Relaxed structures: P63/mmc Ho(10-10) on Pa-3 PtP2(100)

5 cells of Ho(10-10) on 3 of PtP2(100), with [0001] along [010]; the film is strained by +3.0% and −4.7% in the plane and +0.5% along its normal. The learned potential PET-MAD placed the film on the substrate, for up to three pairs of terminations. DFT then relaxed up to 6 Å on each side of the interface, with the rest of the substrate held and the rest of the film rigid, and the same atoms of each slab alone.

The interface (Ho40P96Pt48), relaxed in r2SCAN+rVV10:
184
Lattice="5.7128 0 0 0 17.1385 0 0 0 48" pbc="T T F"
P 5.02 0.727 7.329
P 3.548 3.588 7.334
P 5.02 6.44 7.329
P 3.548 9.301 7.334
P 5.02 12.153 7.329
P 3.548 15.014 7.334
Pt 2.9 0.003 8.011
Pt 5.668 2.86 8.009
Pt 2.9 5.716 8.011
Pt 5.668 8.573 8.009
Pt 2.9 11.429 8.011
Pt 5.668 14.285 8.009
P 2.221 2.241 8.431
P 0.633 5.098 8.433
P 2.221 7.954 8.431
P 0.633 10.811 8.433
P 2.221 13.667 8.431
P 0.633 16.524 8.433
P 5.078 2.217 10.154
P 3.492 5.073 10.157
P 5.078 7.93 10.154
P 3.492 10.786 10.157
P 5.078 13.643 10.154
P 3.492 16.499 10.157
Pt 2.852 2.851 10.767
Pt 0.004 5.709 10.768
Pt 2.852 8.563 10.767
Pt 0.004 11.422 10.768
Pt 2.852 14.276 10.767
Pt 0.004 17.134 10.768
P 2.219 0.636 11.375
P 0.638 3.492 11.373
P 2.219 6.349 11.375
P 0.638 9.205 11.373
P 2.219 12.062 11.375
P 0.638 14.918 11.373
P 5.085 0.628 12.979
P 3.484 3.484 12.979
P 5.085 6.341 12.979
P 3.484 9.197 12.979
P 5.085 12.054 12.979
P 3.484 14.91 12.979
Pt 2.856 0 13.607
Pt 0 2.856 13.607
Pt 2.856 5.713 13.607
Pt 0 8.569 13.607
Pt 2.856 11.426 13.607
Pt 0 14.282 13.607
P 2.228 2.228 14.235
P 0.628 5.085 14.235
P 2.228 7.941 14.235
P 0.628 10.798 14.235
P 2.228 13.654 14.235
P 0.628 16.511 14.235
P 5.085 2.228 15.835
P 3.484 5.085 15.835
P 5.085 7.941 15.835
P 3.484 10.798 15.835
P 5.085 13.654 15.835
P 3.484 16.511 15.835
Pt 0 0 16.463
Pt 2.856 2.856 16.463
Pt 0 5.713 16.463
Pt 2.856 8.569 16.463
Pt 0 11.426 16.463
Pt 2.856 14.282 16.463
P 2.228 0.628 17.091
P 0.628 3.484 17.091
P 2.228 6.341 17.091
P 0.628 9.197 17.091
P 2.228 12.054 17.091
P 0.628 14.91 17.091
P 5.085 0.628 18.692
P 3.484 3.484 18.692
P 5.085 6.341 18.692
P 3.484 9.197 18.692
P 5.085 12.054 18.692
P 3.484 14.91 18.692
Pt 2.856 0 19.32
Pt 0 2.856 19.32
Pt 2.856 5.713 19.32
Pt 0 8.569 19.32
Pt 2.856 11.426 19.32
Pt 0 14.282 19.32
P 2.228 2.228 19.948
P 0.628 5.085 19.948
P 2.228 7.941 19.948
P 0.628 10.798 19.948
P 2.228 13.654 19.948
P 0.628 16.511 19.948
P 5.085 2.228 21.548
P 3.484 5.085 21.548
P 5.085 7.941 21.548
P 3.484 10.798 21.548
P 5.085 13.654 21.548
P 3.484 16.511 21.548
Pt 0 0 22.176
Pt 2.856 2.856 22.176
Pt 0 5.713 22.176
Pt 2.856 8.569 22.176
Pt 0 11.426 22.176
Pt 2.856 14.282 22.176
P 2.228 0.628 22.804
P 0.628 3.484 22.804
P 2.228 6.341 22.804
P 0.628 9.197 22.804
P 2.228 12.054 22.804
P 0.628 14.91 22.804
P 5.092 0.628 24.406
P 3.476 3.487 24.394
P 5.092 6.356 24.391
P 3.483 9.213 24.405
P 5.087 12.062 24.417
P 3.476 14.915 24.414
Pt 2.862 0.01 25.027
Pt 5.704 2.863 25.004
Pt 2.866 5.72 24.991
Pt 5.709 8.582 25.02
Pt 2.859 11.438 25.041
Pt 5.706 14.292 25.041
P 2.214 2.235 25.645
P 0.644 5.081 25.599
P 2.22 7.938 25.611
P 0.633 10.799 25.655
P 2.219 13.661 25.671
P 0.635 16.519 25.671
P 5.081 2.286 27.287
P 3.49 5.127 27.264
P 5.089 7.977 27.331
P 5.089 13.706 27.35
P 3.48 16.573 27.314
P 3.474 10.84 27.373
Pt 0.038 5.773 27.844
Pt 2.833 2.948 27.909
Pt 2.829 8.58 27.877
Pt 0.011 11.422 27.949
Pt 0.008 0.076 27.954
Pt 2.843 14.319 27.963
P 0.61 3.566 28.527
P 2.187 6.383 28.48
P 0.739 9.249 28.547
P 2.228 0.731 28.563
P 2.128 12.149 28.593
P 0.669 15.011 28.598
Ho 4.367 2.037 30.107
Ho 4.209 5.447 30.107
Ho 4.303 9.241 30.121
Ho 4.317 12.639 30.09
Ho 4.191 15.914 30.087
Ho 1.378 7.394 30.904
Ho 1.421 10.798 31.031
Ho 1.454 3.905 31.091
Ho 1.491 14.149 31.138
Ho 1.347 0.414 31.163
Ho 4.271 7.349 33.072
Ho 4.26 10.815 33.129
Ho 4.236 0.472 33.21
Ho 4.313 3.886 33.169
Ho 4.317 14.221 33.181
Ho 1.44 5.651 34.134
Ho 1.401 9.056 34.13
Ho 1.415 2.208 34.183
Ho 1.429 12.467 34.202
Ho 1.431 15.894 34.228
Ho 4.28 2.205 36.249
Ho 4.28 5.632 36.249
Ho 4.28 9.06 36.249
Ho 4.28 12.488 36.249
Ho 4.28 15.915 36.249
Ho 1.426 0.494 37.382
Ho 1.426 3.922 37.382
Ho 1.426 7.35 37.382
Ho 1.426 10.777 37.382
Ho 1.426 14.205 37.382
Ho 4.278 0.489 39.358
Ho 4.278 3.917 39.358
Ho 4.278 7.344 39.358
Ho 4.278 10.772 39.358
Ho 4.278 14.2 39.358
Ho 1.419 2.204 40.508
Ho 1.419 5.632 40.508
Ho 1.419 9.06 40.508
Ho 1.419 12.488 40.508
Ho 1.419 15.915 40.508

The strained slab of P63/mmc Ho(10-10) alone (Ho40), relaxed in r2SCAN+rVV10:
40
Lattice="5.7128 0 0 0 17.1385 0 0 0 24" pbc="T T F"
Ho 4.281 2.224 6.863
Ho 4.282 5.651 6.863
Ho 4.282 9.079 6.863
Ho 4.281 12.507 6.863
Ho 4.281 15.934 6.863
Ho 1.424 0.509 8.005
Ho 1.425 3.937 8.005
Ho 1.425 7.364 8.005
Ho 1.425 10.792 8.005
Ho 1.425 14.22 8.005
Ho 4.281 0.511 9.848
Ho 4.282 3.938 9.848
Ho 4.282 7.366 9.848
Ho 4.282 10.794 9.848
Ho 4.281 14.222 9.848
Ho 1.426 2.224 11.022
Ho 1.426 5.652 11.022
Ho 1.426 9.079 11.021
Ho 1.426 12.507 11.021
Ho 1.426 15.935 11.021
Ho 4.284 2.222 13.064
Ho 4.284 5.649 13.064
Ho 4.284 9.077 13.064
Ho 4.284 12.505 13.064
Ho 4.284 15.933 13.064
Ho 1.43 0.511 14.197
Ho 1.43 3.939 14.197
Ho 1.43 7.367 14.197
Ho 1.43 10.795 14.197
Ho 1.43 14.222 14.197
Ho 4.282 0.506 16.174
Ho 4.282 3.934 16.174
Ho 4.282 7.361 16.174
Ho 4.282 10.789 16.174
Ho 4.282 14.217 16.174
Ho 1.423 2.222 17.324
Ho 1.423 5.649 17.324
Ho 1.423 9.077 17.324
Ho 1.423 12.505 17.324
Ho 1.423 15.932 17.324
